Relaxed crystal structures

MgHg2Se3 (Imm2), relaxed in r2SCAN+rVV10:
{"group": "Imm2", "cell": {"a": 4.314, "b": 12.865, "c": 6.041}, "sites": [["Mg", "2a", 0, 0, 0], ["Hg", "4d", 0, 0.3343, 0.0058], ["Se", "2b", 0, 0.5, 0.2712], ["Se", "4d", 0, 0.1619, 0.2479]]}

CuHg2AlSe4 (I-4), relaxed in r2SCAN+rVV10:
{"group": "I-4", "cell": {"a": 5.887, "c": 11.466}, "sites": [["Cu", "2a", 0, 0, 0], ["Hg", "2b", 0, 0, 0.5], ["Hg", "2c", 0, 0.5, 0.25], ["Al", "2d", 0, 0.5, 0.75], ["Se", "8g", 0.21, 0.2506, 0.8758]]}

LiHg2AlSe4 (I-4), relaxed in r2SCAN+rVV10:
{"group": "I-4", "cell": {"a": 5.874, "c": 11.833}, "sites": [["Li", "2a", 0, 0, 0], ["Hg", "2b", 0, 0, 0.5], ["Hg", "2c", 0, 0.5, 0.25], ["Al", "2d", 0, 0.5, 0.75], ["Se", "8g", 0.2168, 0.2581, 0.872]]}

AgHg2InSe4 (Cm), relaxed in r2SCAN+rVV10:
{"group": "Cm", "cell": {"a": 15.786, "b": 4.29, "c": 7.438, "beta": 116.58}, "sites": [["Ag", "2a", 0, 0, 0], ["Hg", "2a", 0.2285, 0, 0.8406], ["Hg", "2a", 0.7594, 0, 0.4211], ["In", "2a", 0.4927, 0, 0.4447], ["Se", "2a", 0.0417, 0, 0.6841], ["Se", "2a", 0.3079, 0, 0.2674], ["Se", "2a", 0.57, 0, 0.2079], ["Se", "2a", 0.8151, 0, 0.8065]]}

AgHg2InSe4 (I-42m), relaxed in r2SCAN+rVV10:
{"group": "I-42m", "cell": {"a": 6.129, "c": 12.051}, "sites": [["Ag", "2a", 0, 0, 0], ["In", "2b", 0, 0, 0.5], ["Hg", "4d", 0, 0.5, 0.25], ["Se", "8i", 0.2518, 0.2518, 0.1213]]}

CuHg2BSe4 (I-4), relaxed in r2SCAN+rVV10:
{"group": "I-4", "cell": {"a": 5.752, "c": 10.679}, "sites": [["Cu", "2a", 0, 0, 0], ["Hg", "2b", 0, 0, 0.5], ["Hg", "2c", 0, 0.5, 0.25], ["B", "2d", 0, 0.5, 0.75], ["Se", "8g", 0.184, 0.2763, 0.8659]]}

HgBeSe2 (I-42d), relaxed in r2SCAN+rVV10:
{"group": "I-42d", "cell": {"a": 5.72, "c": 10.777}, "sites": [["Hg", "4a", 0, 0, 0], ["Be", "4b", 0, 0, 0.5], ["Se", "8d", 0.3129, 0.25, 0.125]]}

HgBeSe2 (P-4m2), relaxed in r2SCAN+rVV10:
{"group": "P-4m2", "cell": {"a": 3.894, "c": 5.898}, "sites": [["Hg", "1a", 0, 0, 0], ["Be", "1c", 0.5, 0.5, 0.5], ["Se", "2g", 0, 0.5, 0.3015]]}
